Relaxed point defects in KCu3S2 (P-3m1)

Each is one defect in a periodic cell, named by the atoms that it adds and removes. Nearby atoms may have rearranged, and its site needn't be the most stable one. Unless it was free, the lattice is the bulk crystal's, which may come from another functional.

One interstitial H atom (Cu24HK8S16, charge +1), loosely relaxed in r2SCAN:
49
Lattice="-5.1717 -8.9576 0 -10.3433 0 0 0 0 -12.0627" pbc="T T T"
Cu -11.658 -6.737 -12.051
Cu -9.041 -6.739 -12.058
Cu -7.695 -8.947 -12.047
Cu -6.476 -6.612 -12.041
Cu -3.884 -6.638 -12.018
Cu -7.808 -0.002 -12.023
S -10.343 -5.995 -10.508
H -5.186 -4.513 -10.46
S -7.739 -1.551 -10.522
S -2.573 -1.529 -10.536
S -5.185 -5.888 -10.42
K -5.163 -0.029 -9.042
K -12.792 -4.458 -8.918
K -7.901 -4.465 -8.908
K -10.331 -0.123 -8.947
S -12.927 -7.494 -7.65
S -5.173 -3.043 -7.66
S -7.75 -7.499 -7.647
S -10.346 -2.994 -7.543
Cu -14.213 -6.766 -6.07
Cu -11.624 -6.765 -6.075
Cu -9.043 -6.766 -6.068
Cu -6.454 -6.77 -6.072
Cu -5.167 -4.534 -6.089
Cu -6.449 -2.289 -6.072
Cu -3.889 -2.293 -6.071
Cu -7.724 -0.038 -6.085
Cu -2.606 -0.044 -6.083
Cu -10.338 -4.515 -6.008
Cu -11.651 -2.274 -5.983
Cu -9.034 -2.266 -5.987
S -10.334 -6.035 -4.487
S -5.161 -6.008 -4.504
S -7.691 -1.495 -4.483
S -2.644 -1.499 -4.479
K -10.344 -8.906 -3.078
K -12.903 -4.486 -3.11
K -7.771 -4.48 -3.12
K -10.346 -0.045 -3.103
S -5.161 -2.922 -1.659
S -10.333 -3.026 -1.604
S -13.011 -7.457 -1.517
S -7.696 -7.44 -1.539
Cu -5.16 -4.497 -0.213
Cu -3.853 -2.261 -0.056
Cu -6.442 -2.224 -0.056
Cu -10.342 -4.516 -0.033
Cu -11.62 -2.274 -0.04
Cu -9.033 -2.283 -0.041
